Relaxed structures: amorphous La0.6P0.4O1.9 on 4H-SiC

The learned potential PET-MAD made the insulator by melting and quenching. DFT then relaxed each cell, the stacks only partly.

A periodic stack with two interfaces, and hydrogen caps where the channel is cut (C120H24La19O73P13Si120), relaxed in r2SCAN:
369
Lattice="9.2284 5.328 0 -9.2284 5.328 0 0 0 45.6132" pbc="T T T"
Si -4.542 2.653 0.041
Si 4.578 2.677 0.047
Si 3.118 5.349 0.041
Si 6.168 5.281 0
Si 1.608 8.017 0.007
C -3.011 1.744 0.639
C 0.014 1.776 0.589
C 3.042 1.765 0.634
C -4.607 4.439 0.617
C 1.556 4.446 0.582
C -7.685 4.453 0.62
C -1.541 4.47 0.564
C -3.072 7.112 0.616
C 0.039 7.124 0.635
C -1.51 9.752 0.64
C 4.614 4.438 0.68
C 3.122 7.101 0.663
Si -3.06 1.774 2.507
Si 0.003 1.78 2.478
Si 3.064 1.778 2.502
Si 1.54 4.441 2.484
Si 4.616 4.446 2.531
Si -7.692 4.452 2.495
Si -4.611 4.451 2.494
Si -1.543 4.453 2.468
Si -3.072 7.106 2.492
Si 0.006 7.113 2.503
Si 3.084 7.108 2.524
Si -1.53 9.771 2.505
C -1.538 0.888 3.142
C 1.538 0.888 3.142
C -6.152 3.552 3.142
C -3.076 3.552 3.142
C 0 3.552 3.142
C 3.076 3.552 3.142
C 6.152 3.552 3.142
C -4.614 6.216 3.142
C -1.538 6.216 3.142
C 1.538 6.216 3.142
C 4.614 6.216 3.142
C 0 8.88 3.142
Si -1.538 0.888 5.036
Si 1.538 0.888 5.036
Si -6.152 3.552 5.036
Si -3.076 3.552 5.036
Si 0 3.552 5.036
Si 3.076 3.552 5.036
Si 6.152 3.552 5.036
Si -4.614 6.216 5.036
Si -1.538 6.216 5.036
Si 1.538 6.216 5.036
Si 4.614 6.216 5.036
Si 0 8.88 5.036
C -3.076 1.776 5.666
C 0 1.776 5.666
C 3.076 1.776 5.666
C -7.69 4.44 5.666
C -4.614 4.44 5.666
C -1.538 4.44 5.666
C 1.538 4.44 5.666
C 4.614 4.44 5.666
C 7.69 4.44 5.666
C -3.076 7.104 5.666
C 0 7.104 5.666
C 3.076 7.104 5.666
Si -3.076 1.776 7.554
Si 0 1.776 7.554
Si 3.076 1.776 7.554
Si -7.69 4.44 7.554
Si -4.614 4.44 7.554
Si -1.538 4.44 7.554
Si 1.538 4.44 7.554
Si 4.614 4.44 7.554
Si 7.69 4.44 7.554
Si -3.076 7.104 7.554
Si 0 7.104 7.554
Si 3.076 7.104 7.554
C 0 0 8.178
C -4.614 2.664 8.178
C -1.538 2.664 8.178
C 1.538 2.664 8.178
C 4.614 2.664 8.178
C -6.152 5.328 8.178
C -3.076 5.328 8.178
C 0 5.328 8.178
C 3.076 5.328 8.178
C 6.152 5.328 8.178
C -1.538 7.992 8.178
C 1.538 7.992 8.178
Si 0 0 10.071
Si -4.614 2.664 10.071
Si -1.538 2.664 10.071
Si 1.538 2.664 10.071
Si 4.614 2.664 10.071
Si -6.152 5.328 10.071
Si -3.076 5.328 10.071
Si 0 5.328 10.071
Si 3.076 5.328 10.071
Si 6.152 5.328 10.071
Si -1.538 7.992 10.071
Si 1.538 7.992 10.071
C -3.076 1.776 10.702
C 0 1.776 10.702
C 3.076 1.776 10.702
C -7.69 4.44 10.702
C -4.614 4.44 10.702
C -1.538 4.44 10.702
C 1.538 4.44 10.702
C 4.614 4.44 10.702
C 7.69 4.44 10.702
C -3.076 7.104 10.702
C 0 7.104 10.702
C 3.076 7.104 10.702
H -3.076 1.776 11.772
H 0 1.776 11.772
H 3.076 1.776 11.772
H -7.69 4.44 11.772
H -4.614 4.44 11.772
H -1.538 4.44 11.772
H 1.538 4.44 11.772
H 4.614 4.44 11.772
H 7.69 4.44 11.772
H -3.076 7.104 11.772
H 0 7.104 11.772
H 3.076 7.104 11.772
H -3.076 1.776 15.632
H 0 1.776 15.632
H 3.076 1.776 15.632
H -7.69 4.44 15.632
H -4.614 4.44 15.632
H -1.538 4.44 15.632
H 1.538 4.44 15.632
H 4.614 4.44 15.632
H 7.69 4.44 15.632
H -3.076 7.104 15.632
H 0 7.104 15.632
H 3.076 7.104 15.632
C -3.076 1.776 16.702
C 0 1.776 16.702
C 3.076 1.776 16.702
C -7.69 4.44 16.702
C -4.614 4.44 16.702
C -1.538 4.44 16.702
C 1.538 4.44 16.702
C 4.614 4.44 16.702
C 7.69 4.44 16.702
C -3.076 7.104 16.702
C 0 7.104 16.702
C 3.076 7.104 16.702
Si 0 0 17.333
Si -4.614 2.664 17.333
Si -1.538 2.664 17.333
Si 1.538 2.664 17.333
Si 4.614 2.664 17.333
Si -6.152 5.328 17.333
Si -3.076 5.328 17.333
Si 0 5.328 17.333
Si 3.076 5.328 17.333
Si 6.152 5.328 17.333
Si -1.538 7.992 17.333
Si 1.538 7.992 17.333
C 0 0 19.227
C -4.614 2.664 19.227
C -1.538 2.664 19.227
C 1.538 2.664 19.227
C 4.614 2.664 19.227
C -6.152 5.328 19.227
C -3.076 5.328 19.227
C 0 5.328 19.227
C 3.076 5.328 19.227
C 6.152 5.328 19.227
C -1.538 7.992 19.227
C 1.538 7.992 19.227
Si -3.076 1.776 19.85
Si 0 1.776 19.85
Si 3.076 1.776 19.85
Si -7.69 4.44 19.85
Si -4.614 4.44 19.85
Si -1.538 4.44 19.85
Si 1.538 4.44 19.85
Si 4.614 4.44 19.85
Si 7.69 4.44 19.85
Si -3.076 7.104 19.85
Si 0 7.104 19.85
Si 3.076 7.104 19.85
C -3.076 1.776 21.738
C 0 1.776 21.738
C 3.076 1.776 21.738
C -7.69 4.44 21.738
C -4.614 4.44 21.738
C -1.538 4.44 21.738
C 1.538 4.44 21.738
C 4.614 4.44 21.738
C 7.69 4.44 21.738
C -3.076 7.104 21.738
C 0 7.104 21.738
C 3.076 7.104 21.738
Si -1.538 0.888 22.369
Si 1.538 0.888 22.369
Si -6.152 3.552 22.369
Si -3.076 3.552 22.369
Si 0 3.552 22.369
Si 3.076 3.552 22.369
Si 6.152 3.552 22.369
Si -4.614 6.216 22.369
Si -1.538 6.216 22.369
Si 1.538 6.216 22.369
Si 4.614 6.216 22.369
Si 0 8.88 22.369
C -1.538 0.888 24.262
C 1.538 0.888 24.262
C -6.152 3.552 24.262
C -3.076 3.552 24.262
C 0 3.552 24.262
C 3.076 3.552 24.262
C 6.152 3.552 24.262
C -4.614 6.216 24.262
C -1.538 6.216 24.262
C 1.538 6.216 24.262
C 4.614 6.216 24.262
C 0 8.88 24.262
Si 0 1.776 24.835
Si -4.619 4.441 24.844
Si -7.689 4.44 24.883
Si -1.537 4.443 24.902
Si 1.536 4.442 24.909
Si 4.616 4.439 24.926
Si 7.681 4.438 24.902
Si -6.15 7.103 24.888
Si -3.082 7.105 24.907
Si -0.001 7.1 24.917
Si 3.07 7.098 24.925
Si 6.15 7.103 24.903
C -0.009 1.765 26.675
C -4.63 4.433 26.681
C -3.083 1.784 26.835
C -7.694 4.446 26.764
C -1.547 4.434 26.828
C 1.515 4.421 26.807
C 4.614 4.434 26.817
C 7.666 4.445 26.803
C -6.161 7.091 26.775
C -3.103 7.09 26.789
C -0.015 7.09 26.793
C 3.058 7.087 26.832
Si 1.519 2.628 27.31
Si -6.145 5.313 27.334
Si -3.117 5.321 27.341
Si 9.221 5.33 27.292
Si -1.504 2.644 27.357
Si -4.651 2.687 27.353
Si 4.595 2.658 27.499
Si -0.004 5.34 27.463
Si 3.06 5.295 27.515
Si 6.123 5.328 27.457
Si -1.568 7.975 27.456
Si 1.505 8.004 27.484
O -0.002 0.243 28.968
O 1.341 2.36 28.987
O -1.17 2.477 29.006
O -4.661 3.002 29.004
O -5.901 5.186 29.011
O -3.377 5.152 28.989
O -1.643 8.009 29.032
O 1.421 8.183 29.048
O 4.442 2.602 29.083
O 3.005 5.147 29.093
O -0.043 5.309 29.091
O 6.089 5.455 29.115
P 0.04 1.692 29.64
P -4.641 4.452 29.6
La 3.14 3.536 30.727
P -0.01 5.193 30.686
P 6.083 5.718 30.66
La -0.189 8.638 30.663
O -3.093 1.857 30.983
O 0.083 1.574 31.087
O 0.988 4.124 31.063
O -4.593 4.467 31.078
O -1.415 4.775 31.094
O 7.238 4.945 31.305
O 4.849 5.082 31.341
O 0.41 6.505 31.284
La -2.761 3.645 32.495
O 1.12 9.438 32.487
O -1.765 7.794 32.638
La 6.063 4.413 33.425
O 1.69 1.055 33.548
O 3.656 3.665 33.493
P -8.162 5.022 33.652
O -2.393 1.533 33.999
O -1.874 5.599 34.03
P -1.522 7.088 33.979
O 8.695 5.265 34.086
O -4.526 3.793 34.176
O -0.067 7.222 34.526
P 3.359 4.275 34.892
O -2.403 7.984 34.946
O 1.578 9.654 34.931
P -1.274 1.149 34.955
O 4.243 5.553 34.958
La 2.434 7.314 35.023
O 1.89 4.718 35.109
O -0.295 2.263 35.255
P -4.472 4.284 35.613
O -5.026 5.71 35.782
La 2.09 1.459 35.867
O 3.771 3.26 35.968
O 7.469 5.721 36.188
O -3.062 4.348 36.263
La -0.601 4.753 36.387
O -5.252 3.256 36.472
La -0.493 8.723 36.517
O 1.424 7.573 36.974
O -1.467 6.669 37.164
O -8.226 5.303 37.394
La -3.7 6.754 37.706
O 1.383 2.767 37.838
O -1.3 3.129 37.916
La -3.51 3.212 38.462
O -4.989 4.974 38.636
La -0.408 1.268 38.721
La 2.314 9.142 38.73
O 3.695 2.825 38.764
O -0.857 9.367 39.034
P 2.22 2.674 39.136
O 3.855 7.269 39.109
O -2.454 5.37 39.318
La 3.98 5.16 39.614
O -3.159 8.481 39.716
O 1.931 1.32 39.814
O 6.566 5.601 39.833
P 7.183 4.155 39.989
O 1.816 3.836 40.053
P -2.667 5.311 40.839
O -2.768 3.746 41.187
O -0.409 1.793 41.304
O 1.962 9.251 41.326
O -1.357 5.917 41.494
O -1.58 9.352 41.461
O 4.019 4.224 41.893
O 1.985 5.741 41.892
O 4.287 6.622 41.938
La 0.041 3.967 42.253
La -7.791 6.076 42.293
La 6.852 6.498 42.441
La 0.37 7.691 42.398
La -5.076 3.831 42.461
P 3.38 5.492 42.485
La -3.338 7.743 42.579
O -1.447 2.736 43.914
O 1.451 2.688 43.862
O -6.177 5.32 43.938
O 9.177 5.304 43.898
O -3.287 5.471 43.864
O 6.145 5.083 44.018
O 3.249 5.412 44.008
O 0.091 5.501 43.951
O -1.455 7.945 43.972
O 1.803 8.038 44.02
O -4.346 2.564 44.067
O 4.406 2.68 44.078
Si -0.008 0.006 45.524
Si -1.511 2.703 45.537
Si 1.536 2.685 45.493
Si -3.108 5.375 45.465
Si -6.149 5.344 45.568
Si 0.02 5.387 45.555
Si -1.507 7.999 45.596

A periodic stack with two interfaces, and hydrogen caps where the channel is cut (C120H24La19O73P13Si120), relaxed in r2SCAN:
369
Lattice="9.2284 5.328 0 -9.2284 5.328 0 0 0 45.7682" pbc="T T T"
Si 0.023 5.308 0.001
Si 1.554 2.648 0.147
Si 3.064 5.273 0.143
Si -4.621 7.983 0.065
Si 0.001 10.642 0.102
C -3.065 7.095 0.509
C -3.086 1.832 0.554
C -4.637 4.433 0.595
C -1.534 4.444 0.605
C 7.64 4.447 0.602
C 4.658 4.454 0.609
C -0.024 7.102 0.63
C 3.015 7.071 0.588
C 0.017 1.773 0.666
C 1.538 4.417 0.707
C -6.137 7.098 0.682
C 1.544 9.744 0.655
Si -3.076 1.792 2.476
Si 0.002 1.779 2.537
Si -4.614 4.434 2.485
Si -1.542 4.437 2.491
Si 4.632 4.444 2.524
Si 7.673 4.439 2.505
Si -6.148 7.096 2.547
Si -3.071 7.099 2.484
Si -0.006 7.105 2.515
Si 3.061 7.102 2.511
Si 1.546 9.758 2.524
Si 1.532 4.436 2.562
C -1.538 0.888 3.142
C 1.538 0.888 3.142
C -6.152 3.552 3.142
C -3.076 3.552 3.142
C 0 3.552 3.142
C 3.076 3.552 3.142
C 6.152 3.552 3.142
C -4.614 6.216 3.142
C -1.538 6.216 3.142
C 1.538 6.216 3.142
C 4.614 6.216 3.142
C 0 8.88 3.142
Si -1.538 0.888 5.036
Si 1.538 0.888 5.036
Si -6.152 3.552 5.036
Si -3.076 3.552 5.036
Si 0 3.552 5.036
Si 3.076 3.552 5.036
Si 6.152 3.552 5.036
Si -4.614 6.216 5.036
Si -1.538 6.216 5.036
Si 1.538 6.216 5.036
Si 4.614 6.216 5.036
Si 0 8.88 5.036
C -3.076 1.776 5.666
C 0 1.776 5.666
C 3.076 1.776 5.666
C -7.69 4.44 5.666
C -4.614 4.44 5.666
C -1.538 4.44 5.666
C 1.538 4.44 5.666
C 4.614 4.44 5.666
C 7.69 4.44 5.666
C -3.076 7.104 5.666
C 0 7.104 5.666
C 3.076 7.104 5.666
Si -3.076 1.776 7.554
Si 0 1.776 7.554
Si 3.076 1.776 7.554
Si -7.69 4.44 7.554
Si -4.614 4.44 7.554
Si -1.538 4.44 7.554
Si 1.538 4.44 7.554
Si 4.614 4.44 7.554
Si 7.69 4.44 7.554
Si -3.076 7.104 7.554
Si 0 7.104 7.554
Si 3.076 7.104 7.554
C 0 0 8.178
C -4.614 2.664 8.178
C -1.538 2.664 8.178
C 1.538 2.664 8.178
C 4.614 2.664 8.178
C -6.152 5.328 8.178
C -3.076 5.328 8.178
C 0 5.328 8.178
C 3.076 5.328 8.178
C 6.152 5.328 8.178
C -1.538 7.992 8.178
C 1.538 7.992 8.178
Si 0 0 10.071
Si -4.614 2.664 10.071
Si -1.538 2.664 10.071
Si 1.538 2.664 10.071
Si 4.614 2.664 10.071
Si -6.152 5.328 10.071
Si -3.076 5.328 10.071
Si 0 5.328 10.071
Si 3.076 5.328 10.071
Si 6.152 5.328 10.071
Si -1.538 7.992 10.071
Si 1.538 7.992 10.071
C -3.076 1.776 10.702
C 0 1.776 10.702
C 3.076 1.776 10.702
C -7.69 4.44 10.702
C -4.614 4.44 10.702
C -1.538 4.44 10.702
C 1.538 4.44 10.702
C 4.614 4.44 10.702
C 7.69 4.44 10.702
C -3.076 7.104 10.702
C 0 7.104 10.702
C 3.076 7.104 10.702
H -3.076 1.776 11.772
H 0 1.776 11.772
H 3.076 1.776 11.772
H -7.69 4.44 11.772
H -4.614 4.44 11.772
H -1.538 4.44 11.772
H 1.538 4.44 11.772
H 4.614 4.44 11.772
H 7.69 4.44 11.772
H -3.076 7.104 11.772
H 0 7.104 11.772
H 3.076 7.104 11.772
H -3.076 1.776 15.632
H 0 1.776 15.632
H 3.076 1.776 15.632
H -7.69 4.44 15.632
H -4.614 4.44 15.632
H -1.538 4.44 15.632
H 1.538 4.44 15.632
H 4.614 4.44 15.632
H 7.69 4.44 15.632
H -3.076 7.104 15.632
H 0 7.104 15.632
H 3.076 7.104 15.632
C -3.076 1.776 16.702
C 0 1.776 16.702
C 3.076 1.776 16.702
C -7.69 4.44 16.702
C -4.614 4.44 16.702
C -1.538 4.44 16.702
C 1.538 4.44 16.702
C 4.614 4.44 16.702
C 7.69 4.44 16.702
C -3.076 7.104 16.702
C 0 7.104 16.702
C 3.076 7.104 16.702
Si 0 0 17.333
Si -4.614 2.664 17.333
Si -1.538 2.664 17.333
Si 1.538 2.664 17.333
Si 4.614 2.664 17.333
Si -6.152 5.328 17.333
Si -3.076 5.328 17.333
Si 0 5.328 17.333
Si 3.076 5.328 17.333
Si 6.152 5.328 17.333
Si -1.538 7.992 17.333
Si 1.538 7.992 17.333
C 0 0 19.227
C -4.614 2.664 19.227
C -1.538 2.664 19.227
C 1.538 2.664 19.227
C 4.614 2.664 19.227
C -6.152 5.328 19.227
C -3.076 5.328 19.227
C 0 5.328 19.227
C 3.076 5.328 19.227
C 6.152 5.328 19.227
C -1.538 7.992 19.227
C 1.538 7.992 19.227
Si -3.076 1.776 19.85
Si 0 1.776 19.85
Si 3.076 1.776 19.85
Si -7.69 4.44 19.85
Si -4.614 4.44 19.85
Si -1.538 4.44 19.85
Si 1.538 4.44 19.85
Si 4.614 4.44 19.85
Si 7.69 4.44 19.85
Si -3.076 7.104 19.85
Si 0 7.104 19.85
Si 3.076 7.104 19.85
C -3.076 1.776 21.738
C 0 1.776 21.738
C 3.076 1.776 21.738
C -7.69 4.44 21.738
C -4.614 4.44 21.738
C -1.538 4.44 21.738
C 1.538 4.44 21.738
C 4.614 4.44 21.738
C 7.69 4.44 21.738
C -3.076 7.104 21.738
C 0 7.104 21.738
C 3.076 7.104 21.738
Si -1.538 0.888 22.369
Si 1.538 0.888 22.369
Si -6.152 3.552 22.369
Si -3.076 3.552 22.369
Si 0 3.552 22.369
Si 3.076 3.552 22.369
Si 6.152 3.552 22.369
Si -4.614 6.216 22.369
Si -1.538 6.216 22.369
Si 1.538 6.216 22.369
Si 4.614 6.216 22.369
Si 0 8.88 22.369
C -1.538 0.888 24.262
C 1.538 0.888 24.262
C -6.152 3.552 24.262
C -3.076 3.552 24.262
C 0 3.552 24.262
C 3.076 3.552 24.262
C 6.152 3.552 24.262
C -4.614 6.216 24.262
C -1.538 6.216 24.262
C 1.538 6.216 24.262
C 4.614 6.216 24.262
C 0 8.88 24.262
Si 0.006 7.114 24.848
Si -3.071 1.774 24.918
Si 0.003 1.764 24.907
Si -7.685 4.438 24.9
Si -1.546 4.434 24.871
Si 1.554 4.442 24.855
Si 4.615 4.44 24.921
Si 7.673 4.434 24.888
Si -4.622 4.451 24.92
Si -6.146 7.103 24.91
Si -3.089 7.103 24.902
Si 3.084 7.109 24.908
C -3.06 1.792 26.807
C 0.018 1.753 26.792
C 3.087 1.794 26.781
C -1.54 4.434 26.825
C 4.608 4.444 26.807
C -4.632 4.468 26.809
C 1.568 4.463 26.764
C -3.089 7.088 26.768
C 0.019 7.117 26.77
C 3.087 7.122 26.787
C -1.579 9.735 26.751
C 1.524 9.754 26.787
Si 0.021 5.331 27.024
Si -4.604 2.699 27.441
Si 1.565 2.686 27.4
Si 6.139 5.336 27.424
Si -6.196 5.359 27.449
Si -1.569 7.949 27.386
Si 1.57 7.996 27.401
Si -0.052 10.596 27.367
Si -1.5 2.627 27.472
Si 4.626 2.671 27.476
Si -3.104 5.344 27.467
Si 3.109 5.365 27.483
O -4.597 2.729 29.047
O 1.584 2.882 28.99
O -1.498 7.787 28.989
O -0.229 10.452 28.976
O -1.338 2.689 29.091
O -3.055 5.311 29.096
O 6.142 5.359 29.068
O -6.344 5.464 29.071
O 3.141 5.471 29.083
O -4.503 7.931 29.099
O 1.542 8.011 29.07
La 0.629 1.416 30.327
La -1.111 4.547 30.468
La -4.795 6.223 30.53
La 4.557 6.473 30.54
P 1.223 7.61 30.536
La -1.801 9.354 30.459
O 0.441 6.326 30.587
O 0.438 8.775 31.215
O 2.518 7.572 31.372
O -3.076 2.891 31.771
O 0.398 3.346 31.791
O -7.03 6.245 31.972
O 5.624 4.316 32.095
O -2.754 5.367 32.096
O -0.928 0.587 32.418
P -3.393 4.059 32.663
O -4.901 4.409 32.755
O -4.872 7.622 32.854
La -7.274 4.21 33.035
La 1.884 2.823 33.304
P 5.086 3.591 33.32
P -0.957 0.653 33.936
O -2.929 3.934 34.126
O 4.064 4.459 34.084
O -3.096 8.425 34.359
O -0.061 10.145 34.476
O -0.259 1.931 34.576
O 6.869 5.986 34.571
O -6.55 5.848 34.813
La -4.246 6.072 34.87
O 2.167 8.063 35.071
O 2.059 3.054 35.781
O 0.524 5.068 36.036
O -4.915 3.656 36.179
La 5.551 4.858 36.156
O -2.271 5.69 36.205
La -2.197 3.268 36.251
P 2.942 8.377 36.33
La 1.107 0.672 36.368
P 1.267 3.942 36.692
La -0.725 7.083 36.723
O -1.414 9.493 36.827
O -4.319 7.758 36.931
O 3.206 6.858 37.018
O 6.07 6.838 37.298
O 2.015 9.088 37.33
O 0.398 3.078 37.614
O 2.426 4.595 37.679
O -6.277 6.525 37.988
P 2.486 6.108 38.211
P -4.892 7.166 38.219
P -1.314 9.714 38.381
O -3.849 5.984 38.55
O 1.102 6.604 38.466
O -0.281 0.178 38.653
O -2.591 3.857 38.836
O 6.512 4.707 38.873
O -0.749 8.394 38.915
O 4.241 2.775 39.389
O 3.39 6.073 39.409
P -3.624 4.752 39.53
La 5.802 6.854 39.57
O -4.919 3.962 39.709
La 1.861 2.71 39.91
La 1.528 9.289 39.866
O -3.148 5.266 40.884
O -7.369 6 40.851
O 0.183 3.225 41.32
O 2.671 8.271 41.518
O 7.202 5.87 41.701
O 4.745 5.877 41.894
O 2.958 3.573 42.128
O 0.036 9.258 42.108
O -0.022 6.838 42.166
O -3.169 2.581 42.297
La 2.452 6.327 42.334
La 0.19 1.097 42.549
La -1.275 4.56 42.544
La -5 4.391 42.557
P 6.034 6.373 42.555
P -0.068 8.088 43.049
P 3.068 3.433 43.598
O 6.118 5.708 43.998
O -1.308 8.04 44.023
O 1.215 7.979 44.043
O -1.185 2.677 44.106
O 4.351 2.755 44.127
O -3.108 5.172 44.054
O -6.255 5.437 44.136
O 4.157 7.928 44.111
O 1.807 2.733 44.198
O 3.091 4.893 44.225
O 0.228 5.265 44.184
O -0.038 10.539 44.307
Si -1.476 2.683 45.695
Si -6.178 5.33 45.738
Si -3.087 5.272 45.674
Si 6.163 5.428 45.687
Si -1.511 8.009 45.728
Si 4.528 7.994 45.684
Si 1.469 7.999 45.761
